Relaxed point defects in YBiV2O8 (I-4m2)

Each is one defect in a periodic cell, named by the atoms that it adds and removes. Nearby atoms may have rearranged, and its site needn't be the most stable one. Unless it was free, the lattice is the bulk crystal's, which may come from another functional.

Y in place of one V atom (Bi4O32V7Y5, charge -1, atomic moments summing to 1 μB), loosely relaxed in r2SCAN:
48
Lattice="0 7.2192 -6.3616 7.2192 0 -6.3616 -7.2192 0 -6.3616" pbc="T T T"
O -0.012 5.777 -17.404
Y -0.003 7.199 -15.903
V -0.004 3.681 -14.408
O -0.007 2.294 -13.444
O 0.001 4.965 -13.271
O -4.961 7.215 -12.186
O 2.29 7.214 -12.003
O -2.318 3.645 -11.61
O 2.31 3.67 -11.614
Bi -0.001 3.53 -11.214
O 0.028 1.416 -11.03
V 3.679 7.218 -11.042
O -0.016 5.916 -10.642
O -3.493 1.35 -9.971
O 3.492 1.354 -9.975
O -3.735 5.871 -9.97
O 3.731 5.867 -9.972
Y -3.612 3.61 -9.544
Y 3.605 3.61 -9.544
O -1.352 3.488 -9.115
O 1.351 3.491 -9.111
O -5.874 3.732 -9.12
O 5.864 3.73 -9.118
O -1.312 7.207 -8.442
O -1.432 0.004 -8.049
O 1.426 0.035 -8.048
V -0.002 3.544 -8.044
Bi -3.545 0.001 -7.871
Bi 3.538 0.003 -7.869
O -3.653 2.314 -7.479
O 3.666 2.312 -7.473
O -3.574 4.905 -7.478
O 3.55 4.909 -7.471
O 0.001 4.935 -7.088
O -0.007 2.263 -6.897
V -3.61 3.609 -6.361
V 3.603 3.609 -6.362
Y -0.001 0.002 -6.265
O 4.962 0.007 -5.823
O -2.29 0.003 -5.641
O -2.308 3.552 -5.254
O 2.305 3.571 -5.246
Bi -0.004 3.665 -4.856
V -3.679 0.001 -4.681
O 0.022 1.315 -4.287
V -0.002 0.005 -3.181
O 1.309 0.024 -2.081
Y 0.001 0.004 -0.1

V in place of one O atom (Bi4O31V9Y4, charge +1, atomic moments summing to 1.7 μB), loosely relaxed in r2SCAN:
48
Lattice="0 7.2192 -6.3616 7.2192 0 -6.3616 -7.2192 0 -6.3616" pbc="T T T"
O 0.329 5.839 -16.648
V 1.566 5.516 -15.058
V -0.094 3.542 -14.367
Bi -3.609 7.214 -14.285
O 3.245 4.902 -13.917
O -3.633 4.924 -13.846
O 0.269 5.156 -13.529
O -0.014 2.296 -13.155
V 3.546 3.611 -12.77
Y 0.039 0.055 -12.726
V -3.574 3.629 -12.737
O 4.97 7.131 -12.186
O -2.317 7.018 -12.069
O 4.886 3.766 -11.735
O 2.313 3.431 -11.593
O -2.268 3.66 -11.624
Bi 0.061 3.532 -11.11
V -3.702 7.142 -11.084
V 3.593 7.175 -11.133
O 0.065 1.334 -10.697
O 0.068 5.96 -10.615
O 3.513 5.845 -10.06
O -3.535 1.277 -10.042
O 3.635 1.282 -10.024
O -3.952 5.791 -9.997
Y -3.531 3.479 -9.601
Y 3.61 3.598 -9.591
V -0.135 0.101 -9.484
O -5.845 3.557 -9.157
O 5.834 3.628 -9.162
O -1.326 3.634 -9.001
O 1.356 3.595 -9.033
O -1.305 7.211 -8.381
O -1.285 0.134 -8.214
Bi 3.699 0.172 -7.883
V 0.03 3.645 -7.933
O -3.522 2.295 -7.497
O 3.722 2.334 -7.526
O 0.053 2.289 -6.87
O 0.063 5 -6.86
Y -0.068 0.014 -6.244
O -4.957 0.053 -5.884
O 2.264 0.09 -5.865
O 2.342 3.524 -5.289
Bi 0.017 3.589 -4.791
O -0.089 1.342 -4.273
V 0.002 0.038 -3.155
O 1.309 0.119 -2.053

V in place of one O atom (Bi4O31V9Y4, charge +3, atomic moments summing to 1.8 μB), loosely relaxed in r2SCAN:
48
Lattice="0 7.2192 -6.3616 7.2192 0 -6.3616 -7.2192 0 -6.3616" pbc="T T T"
O 0.35 5.757 -16.519
V 1.659 5.465 -15.106
V -0.031 3.556 -14.38
O 3.196 4.918 -13.935
O 0.297 5.158 -13.666
O -0.072 2.325 -13.213
V 3.549 3.631 -12.761
V -3.581 3.666 -12.723
O 4.945 7.183 -12.23
O -2.342 7.02 -12.06
O 4.889 3.794 -11.711
O 2.307 3.439 -11.613
O -2.27 3.731 -11.61
V -3.726 7.171 -11.083
V 3.57 7.18 -11.144
Bi 0.042 3.536 -11.026
O 0.035 1.283 -10.737
O 0.059 5.913 -10.658
O 3.548 5.858 -10.068
O -3.568 1.275 -10.043
O 3.634 1.299 -10.029
O -4.044 5.81 -9.964
Y -3.474 3.442 -9.614
Y 3.607 3.624 -9.584
V -0.107 0.104 -9.487
V 0.002 7.204 -9.535
O -5.848 3.517 -9.104
O 5.864 3.571 -9.066
O -1.292 3.635 -9.014
O 1.358 3.581 -9.029
O -1.303 7.171 -8.392
O -1.245 0.156 -8.23
Bi -3.626 0.005 -7.924
V 0.045 3.64 -7.921
Bi 3.785 0.242 -7.838
O -3.502 2.323 -7.486
O 3.757 2.376 -7.521
O 3.534 4.95 -7.477
O 0.047 2.284 -6.851
O 0.063 4.975 -6.822
Y -7.196 0.052 -6.416
Y -0.094 0.03 -6.226
O -4.972 0.102 -5.88
O 2.237 0.069 -5.872
O 2.338 3.522 -5.267
Bi -0.009 3.558 -4.866
O -0.08 1.302 -4.265
O 1.303 0.065 -2.064

V in place of one O atom (Bi4O31V9Y4, charge +5, atomic moments summing to 1.8 μB), loosely relaxed in r2SCAN:
48
Lattice="0 7.2192 -6.3616 7.2192 0 -6.3616 -7.2192 0 -6.3616" pbc="T T T"
V 1.774 5.393 -14.786
V -0.174 3.593 -14.402
Bi -3.556 7.107 -14.365
O 3.256 4.818 -13.842
O 0.144 5.07 -13.472
O -0.169 2.332 -13.28
O 5.056 7.078 -12.28
O -4.919 7.156 -12.276
O 2.326 7.157 -12.276
O -2.268 6.862 -12.112
O -2.397 3.739 -11.715
O 2.173 3.364 -11.608
Bi -0.108 3.72 -11.267
V 3.663 7.051 -11.2
V -3.675 6.997 -11.117
O 0.031 1.095 -10.824
O 0.175 5.926 -10.683
O -3.519 1.156 -10.099
O 3.657 1.167 -10.115
O 3.601 5.725 -10.114
O -4.068 5.683 -9.953
Y -3.596 3.336 -9.718
Y 3.495 3.483 -9.623
V 0.264 1.162 -9.184
O 1.039 2.947 -9.078
O 5.759 3.639 -9.111
O -5.963 3.714 -9.144
O -1.467 3.787 -9.015
O 1.37 0.031 -8.479
O -1.124 0.598 -8.445
Bi 3.958 0.165 -7.901
V -0.164 3.694 -7.938
O -3.717 2.19 -7.564
O 3.72 2.282 -7.593
O 3.217 4.803 -7.579
O 0.09 5.03 -6.929
O -0.252 2.384 -6.818
Y -7.11 0.078 -6.492
V -3.766 3.421 -6.386
V 3.486 3.566 -6.445
Y -0.073 0.049 -6.284
O -2.421 3.502 -5.35
O 2.208 3.311 -5.331
Bi -0.086 3.523 -4.895
O 0.044 1.372 -4.358
V 0.172 0.049 -3.241
O -1.123 0.04 -2.131
O 1.454 0.12 -2.124

V in place of one O atom (Bi4O31V9Y4, charge +7), loosely relaxed in r2SCAN:
48
Lattice="0 7.2192 -6.3616 7.2192 0 -6.3616 -7.2192 0 -6.3616" pbc="T T T"
V 0.351 6.55 -15.583
O 0.878 4.68 -15.501
O -1.09 6.815 -14.715
V -0.183 3.837 -14.279
Bi 3.662 7.161 -14.254
O 3.497 4.9 -13.792
O 0.291 2.436 -13.437
O -0.468 4.913 -12.976
Y -0.216 0.369 -12.758
V 3.413 3.616 -12.669
O -5.063 6.655 -12.233
O 2.272 7.133 -12.107
O 4.753 3.512 -11.57
O -2.431 3.445 -11.489
O 2.144 3.746 -11.496
Bi -0.086 3.722 -11.111
V -3.613 7.172 -11.103
O 0.267 0.174 -10.648
O -0.046 5.865 -10.604
O 3.436 1.29 -10.096
O -3.612 1.391 -10.022
O -3.491 5.869 -10.025
O 3.746 5.918 -9.993
Y 3.478 3.589 -9.586
V 0.15 7.118 -9.479
Y -3.642 3.652 -9.411
O -1.413 3.622 -8.987
O 5.714 3.476 -8.941
O 1.306 3.852 -8.561
O 1.396 0.103 -8.166
O 1.414 6.691 -8.233
Bi -3.226 0.197 -8.144
V -0.211 3.618 -7.807
O -3.876 2.342 -7.453
O 3.644 2.267 -7.468
O 3.51 4.949 -7.484
V 1.786 5.363 -6.951
O -0.287 2.279 -6.756
O -0.048 5.067 -6.684
V 3.668 3.514 -6.376
Y 0.03 0.021 -6.235
O 4.927 0.068 -5.899
O -2.289 0.098 -5.784
O 2.076 3.916 -5.724
V 3.626 0.005 -4.745
Bi -0.356 3.359 -4.676
O 0.266 1.275 -4.152
O -1.182 0.049 -2.118

V in place of one O atom (Bi4O31V9Y4, charge -1), loosely relaxed in r2SCAN:
48
Lattice="0 7.2192 -6.3616 7.2192 0 -6.3616 -7.2192 0 -6.3616" pbc="T T T"
O 0.552 5.996 -17.212
O -1.16 6.999 -15.013
V -0.086 3.7 -14.288
Bi -3.631 7.2 -14.144
O 3.512 4.897 -13.908
O -3.772 4.982 -13.494
O -0.095 2.347 -13.218
O -0.028 5.024 -13.187
V 3.55 3.623 -12.764
O 4.975 7.097 -12.206
V -4.983 5.474 -11.986
O 2.247 3.607 -11.646
O -2.317 3.385 -11.488
V -3.5 7.172 -11.228
Bi -0.028 3.64 -11.107
V 3.619 7.129 -11.107
O -0.025 1.344 -10.742
O 0.105 5.969 -10.642
O -3.727 5.587 -10.45
O -3.586 1.266 -10.075
O 3.395 1.289 -10.108
O 3.518 5.774 -10.068
V 0.192 0.016 -9.63
Y 3.555 3.494 -9.622
Y -3.639 3.496 -9.499
O 1.345 3.554 -9.086
O -5.96 3.643 -8.999
O 5.784 3.698 -9.024
O -1.333 3.805 -8.92
O 1.354 0.214 -8.359
Bi 3.565 0.105 -7.952
V 0.08 3.721 -7.936
O 3.562 2.302 -7.598
O -3.666 2.289 -7.486
O 0.468 5.085 -6.863
O -0.02 2.378 -6.839
Y 0.045 0.063 -6.411
Y 7.118 0.145 -6.428
V 3.6 3.444 -6.241
O -2.14 0.061 -6.006
O 2.299 0.025 -5.868
O -2.354 3.596 -5.284
O 2.215 3.431 -5.076
Bi -0.085 3.533 -4.708
O -0.062 1.356 -4.334
V 0.019 0.06 -3.183
O -1.32 0.01 -2.097
O 1.279 0.194 -2.024

V in place of one O atom (Bi4O31V9Y4, charge +2, atomic moments summing to 2.6 μB), loosely relaxed in r2SCAN:
48
Lattice="0 7.2192 -6.3616 7.2192 0 -6.3616 -7.2192 0 -6.3616" pbc="T T T"
O 0.239 5.799 -16.655
V 1.614 5.528 -15.103
V -0.026 3.566 -14.37
O 3.255 4.918 -13.915
O -3.656 4.935 -13.84
O 0.235 5.118 -13.579
O -0.049 2.317 -13.206
V 3.563 3.632 -12.761
V -3.581 3.647 -12.723
O 4.963 7.174 -12.2
O -2.33 7.028 -12.073
O 4.9 3.781 -11.697
O 2.319 3.45 -11.604
O -2.271 3.685 -11.609
Bi 0.051 3.546 -11.07
V -3.712 7.167 -11.083
V 3.585 7.184 -11.133
O 0.048 1.313 -10.713
O 0.061 5.928 -10.649
O 3.557 5.857 -10.057
O -3.561 1.286 -10.037
O 3.644 1.297 -10.022
O -3.986 5.802 -10.004
Y -3.493 3.477 -9.6
Y 3.619 3.609 -9.575
V -0.172 0.073 -9.525
O -5.843 3.53 -9.101
O 5.867 3.555 -9.07
O -1.29 3.632 -9.018
O 1.361 3.597 -9.039
O -1.299 7.17 -8.388
O -1.268 0.156 -8.217
Bi -3.616 0.003 -7.909
Bi 3.742 0.195 -7.857
V 0.048 3.637 -7.928
O -3.494 2.319 -7.487
O 3.712 2.352 -7.511
O 0.058 2.284 -6.859
O 0.064 4.975 -6.836
Y -7.187 0.049 -6.398
Y -0.085 0.026 -6.238
O -4.966 0.101 -5.885
O 2.251 0.068 -5.861
O 2.334 3.533 -5.269
Bi -0.003 3.566 -4.846
O -0.089 1.311 -4.273
V 0 0 -3.169
O 1.305 0.074 -2.063

V in place of one O atom (Bi4O31V9Y4, charge +4, atomic moments summing to 1.1 μB), loosely relaxed in r2SCAN:
48
Lattice="0 7.2192 -6.3616 7.2192 0 -6.3616 -7.2192 0 -6.3616" pbc="T T T"
O 0.385 5.832 -16.439
V 1.76 5.424 -14.996
V -0.039 3.579 -14.373
Bi -3.661 7.2 -14.295
O 3.243 4.896 -13.911
O 0.336 5.168 -13.637
O -0.101 2.341 -13.236
V -3.56 3.664 -12.729
O 4.91 7.166 -12.252
O -2.359 6.998 -12.057
O 2.327 3.39 -11.624
O -2.248 3.752 -11.621
V 3.519 7.151 -11.168
V -3.744 7.143 -11.085
Bi 0.05 3.6 -11.031
O -0.103 1.308 -10.766
O 0.047 5.945 -10.644
O -3.6 1.24 -10.06
O 3.502 5.828 -10.098
O 3.606 1.273 -10.034
O -4.052 5.781 -9.958
Y -3.444 3.4 -9.641
Y 3.618 3.601 -9.592
V -0.147 0.151 -9.514
O -5.827 3.544 -9.075
O 5.875 3.594 -9.065
O 1.36 3.57 -9.04
O -1.272 3.652 -9.026
O -1.307 7.204 -8.383
O -1.248 0.194 -8.234
V 0.056 3.652 -7.921
Bi 3.818 0.266 -7.849
O -3.478 2.288 -7.501
O 3.813 2.372 -7.529
O 3.518 4.935 -7.49
O 0.054 2.301 -6.839
O 0.078 4.99 -6.824
Y -7.207 0.062 -6.423
V -3.638 3.572 -6.39
Y -0.145 0.056 -6.198
O 2.194 0.049 -5.907
O -4.995 0.093 -5.874
O 2.363 3.488 -5.273
O -2.303 3.731 -5.339
Bi 0.033 3.576 -4.87
O -0.085 1.336 -4.258
V -0.001 0.022 -3.168
O 1.296 0.088 -2.061

V in place of one O atom (Bi4O31V9Y4, charge +6, atomic moments summing to 0.9 μB), loosely relaxed in r2SCAN:
48
Lattice="0 7.2192 -6.3616 7.2192 0 -6.3616 -7.2192 0 -6.3616" pbc="T T T"
V 0.316 6.506 -15.572
O 0.902 4.649 -15.48
O -1.129 6.787 -14.715
V -0.171 3.809 -14.271
Bi 3.651 7.178 -14.26
O -3.613 4.913 -13.855
O 3.532 4.902 -13.786
O 0.278 2.417 -13.404
O -0.429 4.913 -12.984
Y -0.182 0.308 -12.805
V 3.425 3.616 -12.664
O -5.021 6.688 -12.277
O 2.278 7.16 -12.131
O 4.76 3.502 -11.562
O -2.399 3.474 -11.484
O 2.157 3.766 -11.495
Bi -0.089 3.729 -11.107
V -3.623 7.178 -11.11
O 0.23 0.056 -10.674
O -0.062 5.863 -10.605
O 3.394 1.302 -10.111
O -3.603 1.395 -10.022
O -3.496 5.876 -10.027
O 3.727 5.926 -10.013
Y 3.494 3.6 -9.568
V 0.122 7.136 -9.478
Y -3.633 3.663 -9.418
O -1.406 3.638 -8.99
O 5.728 3.468 -8.934
O 1.337 3.893 -8.502
O 1.357 6.795 -8.26
O 1.36 0.099 -8.18
Bi -3.3 0.164 -8.131
V -0.213 3.642 -7.794
O -3.887 2.347 -7.457
O 3.635 2.261 -7.466
V 1.818 5.302 -6.916
O -0.283 2.284 -6.751
O -0.106 5.044 -6.683
V 3.681 3.516 -6.369
Y 0.014 0.024 -6.23
O 4.931 0.079 -5.907
O -2.286 0.122 -5.775
O 2.098 3.885 -5.651
V 3.63 0.02 -4.759
Bi -0.323 3.361 -4.701
O 0.287 1.284 -4.172
O -1.233 0.12 -2.137

V in place of one Y atom (Bi4O32V9Y3, charge +2), loosely relaxed in r2SCAN:
48
Lattice="0 7.2192 -6.3616 7.2192 0 -6.3616 -7.2192 0 -6.3616" pbc="T T T"
O -0.008 5.96 -16.988
Bi 3.65 7.217 -14.396
V -0.007 3.096 -14.223
O -3.601 4.91 -13.788
O 3.578 4.915 -13.785
O -0.002 1.511 -13.238
O -0.01 4.463 -13.222
V -3.612 3.608 -12.658
V 3.601 3.614 -12.659
V -0.093 0.008 -12.28
O -5.268 7.215 -12.145
O 5.314 7.218 -12.109
O -4.924 3.621 -11.537
O -2.305 3.589 -11.529
O 2.291 3.601 -11.536
O 4.91 3.625 -11.532
Bi -0.007 3.731 -10.993
O -0.035 5.931 -10.925
O -0.003 1.244 -10.664
O -3.473 1.333 -10.038
O 3.408 1.33 -10.029
O -3.806 5.888 -10.028
O 3.747 5.889 -10.04
V -0.031 7.218 -9.72
V -0.013 0.002 -9.455
Y -3.617 3.615 -9.484
Y 3.596 3.605 -9.482
O -5.916 3.254 -8.938
O 5.9 3.256 -8.937
O -1.319 3.972 -8.927
O 1.305 3.97 -8.932
O -1.42 7.216 -8.784
O 1.371 7.21 -8.817
O -1.317 0.013 -8.352
O 1.271 0 -8.321
Bi -3.734 0 -7.944
V -0.006 4.121 -7.849
O -3.6 2.313 -7.428
O 3.597 2.306 -7.422
O -0.007 2.738 -6.86
O -0.003 5.675 -6.847
Y -0.043 0.026 -6.395
O -2.481 0.002 -5.826
O 2.438 0.006 -5.791
V -3.831 -0.001 -4.767
V 3.771 0.002 -4.74
Bi -0.006 3.506 -4.648
O -0.041 1.301 -4.543

V in place of one Bi atom (Bi3O32V9Y4, charge +2), loosely relaxed in r2SCAN:
48
Lattice="0 7.2192 -6.3616 7.2192 0 -6.3616 -7.2192 0 -6.3616" pbc="T T T"
O -0.024 6.446 -17.06
V -0.012 3.607 -14.386
Bi -3.625 7.217 -14.355
O -3.46 4.908 -13.836
O 3.432 4.905 -13.825
O -0.004 2.312 -13.219
O -0.002 4.907 -13.23
V -3.382 3.611 -12.731
V 3.369 3.611 -12.721
O -2.284 7.178 -12.287
O 2.251 7.186 -12.285
O -1.871 3.611 -11.742
O 1.879 3.61 -11.732
O -4.663 3.614 -11.616
O 4.677 3.601 -11.603
V -0.019 3.608 -11.543
V -3.626 7.217 -11.19
O -0.009 2.09 -10.603
O -0.006 5.141 -10.614
O -3.62 1.343 -10.099
O 3.591 1.343 -10.104
O -3.622 5.877 -10.099
O 3.592 5.876 -10.105
V -0.015 0.512 -9.62
V -0.015 6.711 -9.624
Y -3.581 3.61 -9.494
Y 3.524 3.609 -9.49
O -5.918 3.605 -9.108
O 5.87 3.604 -9.09
O -1.444 3.611 -8.752
O 1.397 3.615 -8.737
O -1.295 0.301 -8.517
O 1.265 0.296 -8.516
O -1.293 6.916 -8.518
O 1.265 6.922 -8.52
Bi 3.594 0.002 -7.99
V -0.029 3.61 -7.842
O -3.791 2.316 -7.463
O 3.752 2.312 -7.47
O -0.036 2.28 -6.677
O -0.042 4.933 -6.669
Y -0.016 0.024 -6.516
Y -0.015 7.188 -6.517
O -4.968 0.036 -5.925
O 4.936 0.039 -5.926
V 3.595 0.002 -4.828
Bi -0.097 3.597 -4.844
O -0.026 0.784 -4.337

Bi in place of one O atom (Bi5O31V8Y4, charge +1), loosely relaxed in r2SCAN:
48
Lattice="0 7.2192 -6.3616 7.2192 0 -6.3616 -7.2192 0 -6.3616" pbc="T T T"
V -0.637 7.093 -16.192
Bi 1.472 5.891 -15.184
O -1.312 7.108 -14.593
V 0.033 3.37 -14.32
O -3.571 5.041 -13.812
O 0.251 4.877 -13.38
O -0.184 2.172 -13.114
V -3.558 3.768 -12.655
Y -0.099 7.189 -12.625
O -2.227 3.736 -11.575
O 2.389 3.723 -11.607
O -4.831 3.74 -11.511
Bi 0.095 3.526 -11.103
O 6.535 5.839 -10.993
O 0.04 1.189 -10.651
O -0.014 5.843 -10.703
O -3.605 5.965 -10.08
O 3.657 5.962 -10.063
O -3.594 1.403 -10.004
O 3.534 1.441 -9.991
V 0.022 7.129 -9.559
Y -3.494 3.611 -9.511
Y 3.663 3.711 -9.527
O 1.413 3.526 -9.067
O 5.93 3.503 -9.055
O -1.248 3.482 -9.047
O -5.842 2.974 -8.899
O 1.333 7.129 -8.464
O -1.254 7.109 -8.411
V 0.094 3.498 -7.964
Bi -3.636 0.076 -7.892
Bi 3.797 0.292 -7.824
O -3.531 2.381 -7.456
O 3.616 2.475 -7.434
O -3.392 4.993 -7.432
O 0.117 4.857 -6.94
O 0.112 2.184 -6.831
Y 0.003 7.134 -6.435
V -3.503 3.676 -6.339
O -4.991 0.06 -5.835
O -2.309 0.14 -5.797
O 2.218 0.121 -5.825
O 4.904 0.24 -5.832
O -2.222 3.524 -5.203
V 3.554 0.1 -4.752
Bi -0.004 3.521 -4.798
V -3.65 0.132 -4.742
O -0.095 1.231 -4.279

Bi in place of one O atom (Bi5O31V8Y4, charge +3), loosely relaxed in r2SCAN:
48
Lattice="0 7.2192 -6.3616 7.2192 0 -6.3616 -7.2192 0 -6.3616" pbc="T T T"
V -1.012 6.867 -16.34
Bi 1.229 6.118 -15.16
O -1.106 7.074 -14.573
V 0.008 3.497 -14.307
O -3.657 5.058 -13.854
O 0.097 2.147 -13.284
O 0.032 4.893 -13.287
V 3.67 3.74 -12.721
V -3.534 3.78 -12.695
Y -0.153 7.135 -12.465
O 2.229 7.188 -12.132
O -4.829 3.674 -11.591
O -2.223 3.843 -11.581
O 2.39 3.922 -11.579
Bi 0.097 3.459 -11.088
O 6.644 5.649 -11.145
O -0.198 0.984 -10.629
O 0.001 5.73 -10.603
O 3.548 1.422 -9.959
O -3.722 1.463 -10.019
O -3.996 5.96 -10.014
O 4.182 6.123 -10
Y -3.461 3.671 -9.537
Y 3.679 3.725 -9.549
V 0.075 7.026 -9.477
O 1.43 3.349 -9.12
O -1.237 3.393 -9.069
O 5.926 3.528 -9.026
O -5.82 3.92 -9.018
O 1.426 7.017 -8.436
O -1.228 7.047 -8.331
V 0.117 3.36 -8.007
Bi -3.567 0.116 -7.82
Bi 3.904 0.253 -7.786
O -3.72 2.451 -7.478
O 3.769 2.469 -7.456
O -3.375 5.047 -7.476
O 0.18 4.735 -7.007
O 0.116 2.058 -6.845
Y 0.078 7.069 -6.426
O -4.988 0.221 -5.845
O 4.923 0.349 -5.814
O -2.346 0.01 -5.695
O -2.254 3.478 -5.255
Bi 0.014 3.458 -4.939
V -3.727 0.121 -4.696
V 3.569 0.16 -4.741
O 0.016 1.147 -4.152

Bi in place of one O atom (Bi5O31V8Y4, charge +5), loosely relaxed in r2SCAN:
48
Lattice="0 7.2192 -6.3616 7.2192 0 -6.3616 -7.2192 0 -6.3616" pbc="T T T"
O -0.036 6.03 -16.905
Bi 1.789 5.702 -14.574
Bi -3.573 7.172 -14.365
V -0.134 3.512 -14.306
O 3.531 4.844 -13.865
O -0.15 2.205 -13.274
O 0.04 4.974 -13.289
V -3.609 3.716 -12.713
O 2.18 7.055 -12.491
O -2.369 7.043 -12.145
O 2.304 3.424 -11.685
O -2.286 3.789 -11.624
V 3.476 7.116 -11.255
Bi -0.006 3.733 -11.075
V -3.712 7.137 -11.085
O -0.264 1.41 -10.766
O 0.116 5.984 -10.61
O -3.771 1.212 -10.164
O 3.569 5.817 -10.172
O 3.589 1.279 -10.016
O -3.93 5.778 -9.984
V -0.027 0.214 -9.645
Y -3.482 3.392 -9.641
Y 3.569 3.617 -9.591
O 1.325 3.51 -9.066
O -1.306 3.637 -9.045
O 5.828 3.562 -9.049
O -5.864 3.71 -8.952
O -1.129 7.216 -8.374
O -1.048 0.146 -8.325
O 1.449 7.215 -8.346
Bi 4.084 0.402 -7.898
V 0.022 3.604 -7.95
O -3.511 2.209 -7.541
O 3.773 2.437 -7.528
O 3.432 4.973 -7.483
O 0.049 4.936 -6.857
O 0.021 2.276 -6.824
V -3.589 3.451 -6.366
Y 0.041 7.173 -6.37
Y -0.222 0.131 -6.105
O 4.922 0.023 -5.861
O -5.022 0.091 -5.771
O -2.293 3.52 -5.273
O 2.329 3.513 -5.243
Bi 0.024 3.598 -4.882
O 0.097 1.372 -4.195
V 0.189 0.044 -3.122

Bi in place of one O atom (Bi5O31V8Y4, charge -1), loosely relaxed in r2SCAN:
48
Lattice="0 7.2192 -6.3616 7.2192 0 -6.3616 -7.2192 0 -6.3616" pbc="T T T"
O -0.534 5.983 -16.88
O 1.276 7.13 -14.859
V 0.01 3.72 -14.355
Bi -3.515 7.045 -14.254
Bi 3.522 7.218 -14.286
O 3.578 4.8 -13.765
O 0.06 2.396 -13.259
O -0.065 5.055 -13.277
O 2.203 7.176 -12.199
Bi -5.119 5.986 -11.953
O -2.319 3.535 -11.645
O 2.289 3.505 -11.568
Bi 0.008 3.676 -11.144
V 3.542 7.153 -11.116
V -3.094 7.003 -10.904
O 0.045 1.354 -10.799
O -0.02 5.998 -10.624
O 3.578 5.766 -10.132
O -3.595 1.215 -9.998
O 3.637 1.196 -10.033
O -2.923 5.721 -9.775
V -0.07 0.096 -9.597
Y -3.589 3.466 -9.513
Y 3.631 3.501 -9.534
O -1.341 3.424 -9.106
O 5.937 3.532 -9.108
O -5.852 3.767 -9.047
O 1.317 3.767 -9.041
O -1.258 0.379 -8.407
V -0.057 3.695 -8.001
O 3.928 4.742 -7.672
O -3.686 2.191 -7.474
O 3.465 2.273 -7.539
O -0.32 5.096 -7.063
O 0.094 2.41 -6.858
Y 6.91 0.208 -6.489
Y 0.056 0.112 -6.443
V -3.632 3.478 -6.337
V 3.557 3.568 -6.337
O -2.087 0.004 -5.952
O 4.825 0.032 -5.916
O -2.297 3.411 -5.252
O 2.359 3.103 -5.134
Bi 0.003 3.603 -4.777
O 0.051 1.4 -4.366
V 0 0.124 -3.202
O 1.27 0.117 -2.078
O -1.345 0.312 -2.126

Bi in place of one O atom (Bi5O31V8Y4, charge +2, atomic moments summing to 0.9 μB), loosely relaxed in r2SCAN:
48
Lattice="0 7.2192 -6.3616 7.2192 0 -6.3616 -7.2192 0 -6.3616" pbc="T T T"
V -1.113 6.896 -16.375
Bi 1.206 6.146 -15.249
O -1.104 7.064 -14.59
V 0.028 3.497 -14.303
O -3.62 5.05 -13.862
O 0.095 2.146 -13.265
O 0.047 4.886 -13.281
V 3.675 3.736 -12.705
V -3.535 3.778 -12.691
Y -0.111 7.128 -12.501
O 2.224 7.178 -12.135
O -4.827 3.729 -11.582
O -2.216 3.809 -11.582
O 2.393 3.905 -11.566
O 6.606 5.664 -11.183
Bi 0.078 3.423 -11.091
O -0.229 1.004 -10.666
O -0.014 5.731 -10.612
O 3.563 1.429 -9.958
O -3.763 1.494 -10.001
O -3.886 5.968 -9.994
O 4.15 6.117 -10
Y -3.456 3.68 -9.519
Y 3.685 3.718 -9.536
V 0.064 7.026 -9.483
O 1.437 3.335 -9.113
O -1.238 3.395 -9.067
O 5.946 3.539 -9.044
O -5.779 3.863 -8.965
O 1.425 7.016 -8.449
O -1.23 7.046 -8.329
V 0.123 3.361 -8.004
Bi -3.564 0.113 -7.81
Bi 3.852 0.219 -7.781
O -3.694 2.442 -7.457
O -3.358 5.038 -7.455
O 3.722 2.465 -7.443
O 0.192 4.742 -7.021
O 0.112 2.073 -6.835
Y 0.073 7.075 -6.422
O -4.97 0.161 -5.838
O 4.898 0.36 -5.813
O -2.314 0.035 -5.727
O -2.253 3.473 -5.236
Bi 0.005 3.499 -4.916
V -3.681 0.12 -4.695
V 3.547 0.184 -4.718
O 0.009 1.151 -4.159

Bi in place of one O atom (Bi5O31V8Y4, charge +4, atomic moments summing to 0.9 μB), loosely relaxed in r2SCAN:
48
Lattice="0 7.2192 -6.3616 7.2192 0 -6.3616 -7.2192 0 -6.3616" pbc="T T T"
O 0.053 6.047 -16.985
Bi 1.287 6.016 -15.255
O -0.979 7.153 -14.751
V -0.087 3.562 -14.303
Bi -3.534 7.16 -14.155
O 3.457 4.899 -13.863
O -0.021 2.226 -13.292
O 0.048 5.01 -13.336
Y -6.996 7.176 -12.763
V -3.603 3.59 -12.667
O -2.241 7.065 -12.074
O 5.029 6.98 -12.007
O 2.306 3.482 -11.613
O -2.295 3.741 -11.579
Bi 0.05 3.692 -11.098
V 3.514 7.127 -11.106
V -3.603 7.176 -11.053
O -0.241 1.407 -10.808
O 0.166 5.988 -10.624
V -1.215 0.228 -10.133
O -3.932 5.778 -10.068
O 3.469 5.816 -10.058
O -3.137 1.163 -9.984
O 3.674 1.234 -9.916
Y -3.517 3.481 -9.537
Y 3.587 3.544 -9.54
O 1.336 3.458 -9.074
O -5.912 3.845 -9.059
O 5.834 3.618 -9.019
O -1.301 3.698 -9.035
O -1.123 7.149 -8.312
V 0.034 3.582 -7.966
Bi 4.016 0.131 -7.8
O -3.566 2.27 -7.506
O 3.83 2.281 -7.439
O 3.419 4.877 -7.428
O 0.15 4.929 -6.889
O -0.05 2.266 -6.832
V -3.636 3.586 -6.384
Y -0.097 0.091 -6.193
O 2.27 0.091 -5.899
O -4.854 0.151 -5.84
O -2.322 3.651 -5.266
O 2.347 3.353 -5.18
Bi -0.058 3.618 -4.905
O -0.002 1.363 -4.209
V 0.148 0.047 -3.14
O 1.495 0.115 -2.083
